Relaxed structures: C2/c Y2GeO5(10-1) on P21/c ZrO2(11-1)

1 cell of Y2GeO5(10-1) on 2 of ZrO2(11-1), with [010] along [101]; the film is strained by +2.4% and −0.8% in the plane and −0.4% along its normal. The learned potential PET-MAD placed the film on the substrate, for up to three pairs of terminations. DFT then relaxed up to 6 Å on each side of the interface, with the rest of the substrate held and the rest of the film rigid, and the same atoms of each slab alone.

The interface (16 Ge, 176 O, 32 Y and 48 Zr atoms), relaxed in r2SCAN+rVV10:
272
Lattice="6.7735 0 0 -0.2732 13.1328 0 0 0 51.84" pbc="T T F"
O 4.405 2.139 6.586
O 0.881 8.705 6.586
O 1.409 1.271 7.034
O 4.66 7.837 7.034
O 6.147 4.508 7.122
O 2.624 11.074 7.122
O 6.006 0.114 7.514
Zr 6.158 2.23 7.477
O 2.483 6.681 7.514
Zr 2.635 8.797 7.477
O 3.123 4.295 7.735
O 6.373 10.862 7.735
Zr 4.511 5.889 7.753
Zr 0.987 12.456 7.753
Zr 3.013 2.236 8.017
Zr 1.161 5.181 8.032
Zr 6.263 8.803 8.017
Zr 4.411 11.747 8.032
O 3.235 0.074 8.548
O 6.485 6.64 8.548
O 1.008 3.197 8.731
O 4.258 9.763 8.731
O 4.978 2.363 9.083
O 1.455 8.929 9.083
O 4.263 6.176 9.722
O 0.74 12.743 9.722
O 1.466 5.456 10.114
O 4.716 12.023 10.114
O 2.77 2.034 10.308
O 6.02 8.6 10.308
Zr 6.24 6.392 10.653
Zr 2.717 12.959 10.653
O 6.053 4.342 10.802
O 2.53 10.908 10.802
Zr 1.247 3.399 10.889
Zr 4.497 9.965 10.889
Zr 4.729 2.778 11.076
Zr 1.206 9.344 11.076
O 6.696 1.851 11.205
O 3.173 8.418 11.205
Zr 2.964 6.395 11.347
Zr 6.215 12.961 11.347
O 3.222 4.189 11.669
O 6.472 10.755 11.669
O 4.497 0.752 11.852
O 0.974 7.318 11.852
O 4.926 6.53 12.229
O 1.403 13.096 12.229
O 1.028 3.821 12.914
O 4.278 10.387 12.914
O 4.98 3.032 13.291
O 1.457 9.599 13.291
O 2.736 6.17 13.482
O 5.986 12.737 13.482
Zr 2.99 3.955 13.813
Zr 6.24 10.522 13.813
O 2.789 1.919 13.968
O 6.039 8.486 13.968
Zr 4.752 1.017 14.076
Zr 1.229 7.583 14.076
Zr 1.475 0.35 14.234
Zr 4.726 6.917 14.234
O -0.085 6.014 14.342
O 3.165 12.581 14.342
Zr 6.487 3.979 14.497
Zr 2.964 10.545 14.497
O -0.032 1.763 14.829
O 3.218 8.33 14.829
O 4.497 4.901 15.019
O 0.974 11.468 15.019
O 1.676 4.113 15.396
O 4.926 10.679 15.396
O 4.551 1.404 16.081
O 1.028 7.971 16.081
O 1.73 0.616 16.458
O 4.98 7.182 16.458
O 6.259 3.754 16.648
O 2.736 10.32 16.648
Zr 6.514 1.538 16.98
Zr 2.99 8.105 16.98
O 2.789 6.069 17.135
O 6.039 12.636 17.135
Zr 4.752 5.167 17.243
Zr 1.229 11.733 17.243
Zr 1.475 4.5 17.401
Zr 4.726 11.067 17.401
O 3.438 3.598 17.509
O -0.085 10.164 17.509
Zr 3.237 1.562 17.664
Zr 6.487 8.128 17.664
O -0.032 5.913 17.995
O 3.218 12.479 17.995
O 1.247 2.485 18.186
O 4.497 9.051 18.186
O 5.2 1.696 18.563
O 1.676 8.263 18.563
O 4.551 5.554 19.247
O 1.028 12.12 19.247
O 1.603 4.737 19.614
O 4.972 11.327 19.624
O 2.996 1.279 19.805
O 6.273 7.878 19.816
Zr 6.49 5.703 20.174
Zr 2.977 12.24 20.154
Zr 1.575 2.743 20.367
Zr 4.757 9.288 20.378
O 2.798 10.224 20.387
O 0.152 1.195 20.64
Zr 4.938 2.054 20.604
O 3.429 7.733 20.573
Zr 1.499 8.617 20.576
O 3.543 3.569 20.822
Zr 6.458 12.293 20.833
O 6.384 3.674 20.938
Zr 3.213 5.666 20.857
O -0.019 10.052 21.161
O 1.281 6.616 21.345
O 4.738 0.051 21.384
O 5.119 6.033 21.687
O 1.636 12.485 21.744
O 1.687 2.819 22.4
O 4.604 9.523 22.398
O 4.86 2.234 22.824
O 1.728 8.815 22.796
O 6.177 11.975 22.989
O 3.02 5.329 23.078
Zr -0.067 3.233 23.329
Zr 6.499 9.763 23.308
O 0.212 5.31 23.41
Zr 5.022 0.303 23.737
Zr 5.089 6.191 23.69
Zr 1.54 6.843 23.692
Zr 1.288 12.757 23.722
O 6.409 7.771 23.814
O 3.354 11.879 23.848
O 0.145 1.173 23.933
Zr 3.107 3.242 23.857
Zr 3.287 9.836 23.922
O 2.984 1.138 24.171
O 3.571 7.608 24.211
O 4.967 4.178 24.429
O 1.249 10.686 24.454
O 1.284 3.525 24.861
O 5.224 10.133 24.868
O 1.498 6.725 25.828
O 5.102 0.29 25.914
O 1.019 12.616 25.942
O 3.502 3.04 25.967
O 5.305 6.084 25.959
O 2.874 9.572 25.979
Ge 4.625 4.405 26.338
Ge 1.74 10.95 26.327
Y 2.952 0.917 26.388
Y 3.59 7.469 26.393
Y 1.111 4.609 26.803
Y 5.267 11.183 26.814
O 5.889 3.624 27.242
O 3.311 5.211 27.322
O 0.517 10.194 27.301
O 3.044 11.775 27.299
O 1.332 2.24 27.655
O 5.121 8.835 27.658
Y 5.967 1.425 27.937
Y 0.505 7.999 27.987
O 3.786 1.333 28.472
O 2.694 7.873 28.475
O 0.798 5.911 28.764
O 5.487 12.488 28.771
Ge 2.281 2.02 29.118
Ge 4.18 8.592 29.122
Y 3.155 5.649 29.489
Y 3.135 12.216 29.479
O 4.838 7.146 29.834
O 1.704 0.568 29.867
O 2.471 3.482 29.975
O 3.912 10.047 29.972
O 6.068 1.899 30.307
O 0.395 8.458 30.297
O 1.369 11.236 30.63
O 4.95 4.663 30.653
Y 6.638 6.2 30.854
Y 6.417 12.775 30.863
Ge 5.605 3.204 31.383
O 2.185 5.851 31.356
Ge 0.786 9.773 31.39
O 4.104 12.406 31.356
Y 2.443 3.675 32.187
O 0.197 3.933 32.244
Y 3.951 10.23 32.179
O 6.185 10.492 32.252
O 4.471 2.718 32.622
O 1.942 9.285 32.611
O 2.111 1.463 32.747
O 4.362 8.023 32.752
O 6.384 0.242 33.119
O 0.118 6.814 33.111
Y 4.135 0.501 33.178
Y 2.355 7.078 33.183
Ge 0.975 0.971 33.982
O 2.199 4.905 34.007
Ge 5.516 7.534 33.972
O 4.124 11.455 34.006
Y 6.658 4.533 34.5
Y 6.442 11.104 34.508
O 1.343 12.66 34.744
O 4.949 6.083 34.763
O 0.536 2.294 35.016
O 5.896 8.864 35.018
O 3.956 0.826 35.424
O 2.536 7.397 35.428
O 4.896 3.61 35.678
O 1.464 10.165 35.696
Y 3.189 5.16 35.942
Y 3.137 11.718 35.933
O 0.875 4.791 36.435
O 5.457 11.369 36.435
Ge 4.331 2.158 36.469
Ge 2.103 8.722 36.462
Y 0.723 2.615 37.258
O 2.956 2.877 37.331
Y 5.715 9.193 37.266
O 3.469 9.451 37.323
O 5.487 1.67 37.69
O 0.97 8.235 37.701
O 1.133 0.408 37.831
O 5.383 6.981 37.826
O 2.883 5.76 38.198
O 3.39 12.331 38.191
Y 0.633 6.019 38.257
Y 5.627 12.596 38.263
O 0.895 3.84 39.086
Ge 4.247 6.489 39.061
O 5.471 10.423 39.086
Ge 2.015 13.052 39.051
Y 3.214 3.489 39.587
Y 3.156 10.051 39.579
O 4.888 5.045 39.823
O 1.448 11.601 39.842
O 2.639 1.251 40.116
O 3.845 7.815 40.117
O 0.461 6.344 40.474
O 5.796 12.914 40.476
O 1.409 9.149 40.737
O 4.972 2.573 40.795
Y 6.677 4.111 41.004
Y 6.459 10.682 41.011
Ge 5.631 1.105 41.501
O 2.299 3.809 41.536
Ge 0.853 7.679 41.502
O 4.074 10.341 41.544
O 0.242 1.895 42.285
O 6.245 8.456 42.315
Y 2.508 1.58 42.413
Y 3.999 8.121 42.413
O 4.519 0.593 42.745
O 2 7.167 42.714
O 0.157 4.802 43.147
O 6.152 11.379 43.151
Y 2.399 4.934 43.339
Y 3.907 11.472 43.343
O 1.922 12.617 43.33
O 4.371 6.037 43.378
O 2.091 2.904 44.165
O 4.324 9.445 44.173
Ge 5.789 5.555 44.337
Ge 0.526 12.145 44.316
Y 0.015 2.494 44.471
Y 6.406 9.069 44.498
O 0.049 0.399 45.028
O 6.505 6.971 45.031
O 5.495 4.095 45.237
O 0.917 10.696 45.202

The strained slab of C2/c Y2GeO5(10-1) alone (16 Ge, 80 O and 32 Y atoms), relaxed in r2SCAN+rVV10:
128
Lattice="6.7735 0 0 -0.2732 13.1328 0 0 0 33.6" pbc="T T F"
O 4.412 5.606 6.844
O 1.92 12.135 6.815
O 3.397 2.727 6.992
O 3.018 9.291 7.004
Y 3.484 0.627 7.493
Y 3.064 7.2 7.532
Ge 4.073 4.141 7.722
Ge 2.291 10.689 7.714
O 5.554 0.243 7.867
O 0.991 6.796 7.868
O 5.471 3.656 8.707
Y 0.662 4.771 8.686
O 0.894 10.222 8.702
Y 5.681 11.352 8.694
O 2.9 4.881 8.879
O 3.442 11.441 8.88
O 1.078 2.541 9.308
O 5.348 9.104 9.294
Y 5.865 1.563 9.627
Y 0.587 8.117 9.612
O 3.612 1.236 9.695
O 2.848 7.798 9.727
Ge 2.232 2.019 10.508
O 0.786 5.888 10.491
Ge 4.226 8.587 10.525
O 5.495 12.48 10.492
Y 3.174 5.577 11.019
Y 3.117 12.144 11.011
O 4.872 7.116 11.241
O 1.657 0.545 11.262
O 2.63 3.342 11.55
O 3.779 9.912 11.546
O 6.001 1.872 11.914
O 0.449 8.437 11.906
O 4.979 4.656 12.197
O 1.34 11.23 12.169
Y 6.64 6.199 12.436
Y 6.419 12.774 12.445
O 2.186 5.85 12.938
O 4.105 12.405 12.938
Ge 5.606 3.204 12.965
Ge 0.788 9.772 12.972
Y 2.445 3.674 13.769
O 0.199 3.932 13.826
Y 3.952 10.229 13.761
O 6.186 10.491 13.834
O 4.473 2.717 14.204
O 1.943 9.284 14.193
O 2.112 1.462 14.329
O 4.363 8.022 14.333
O 6.386 0.241 14.701
O 0.119 6.813 14.693
Y 4.137 0.5 14.76
Y 2.357 7.077 14.765
Ge 0.976 0.97 15.563
O 2.2 4.904 15.589
Ge 5.518 7.533 15.554
O 4.125 11.455 15.588
Y 6.659 4.532 16.081
Y 6.444 11.104 16.09
O 4.951 6.082 16.345
O 1.344 12.659 16.326
O 0.537 2.293 16.598
O 5.897 8.863 16.6
O 3.958 0.825 17.006
O 2.537 7.396 17.01
O 4.898 3.609 17.26
O 1.465 10.164 17.278
Y 3.191 5.159 17.524
Y 3.138 11.717 17.515
O 0.877 4.79 18.017
Ge 2.105 8.722 18.044
O 5.458 11.368 18.017
Ge 4.333 2.157 18.051
Y 0.724 2.614 18.84
Y 5.717 9.192 18.848
O 2.958 2.876 18.913
O 3.471 9.45 18.905
O 5.488 1.669 19.272
O 0.971 8.235 19.283
O 1.135 0.407 19.413
O 5.384 6.98 19.408
O 2.884 5.759 19.78
Y 0.635 6.018 19.839
O 3.391 12.331 19.773
Y 5.628 12.595 19.844
Ge 4.248 6.488 20.643
Ge 2.016 13.051 20.633
O 0.897 3.84 20.667
O 5.472 10.422 20.668
Y 3.216 3.488 21.169
Y 3.158 10.05 21.161
O 4.889 5.044 21.405
O 1.449 11.6 21.424
O 2.641 1.25 21.698
O 3.846 7.814 21.699
O 0.462 6.344 22.056
O 5.798 12.913 22.058
O 1.411 9.148 22.319
O 4.973 2.573 22.377
Y 6.679 4.11 22.586
Y 6.461 10.681 22.592
Ge 5.633 1.104 23.083
O 2.3 3.808 23.118
Ge 0.854 7.678 23.084
O 4.075 10.341 23.125
O 0.243 1.894 23.867
O 6.246 8.455 23.897
Y 2.509 1.579 23.994
Y 4 8.12 23.994
O 4.521 0.592 24.328
O 2.002 7.167 24.296
O 0.159 4.801 24.729
O 6.154 11.378 24.733
Y 2.4 4.933 24.921
Y 3.909 11.472 24.925
O 1.924 12.616 24.912
O 4.372 6.036 24.96
O 2.093 2.903 25.747
O 4.325 9.444 25.755
Ge 5.791 5.554 25.919
Ge 0.528 12.144 25.898
Y 0.016 2.493 26.053
Y 6.408 9.068 26.08
O 0.051 0.398 26.61
O 6.506 6.97 26.613
O 5.496 4.094 26.819
O 0.919 10.695 26.784
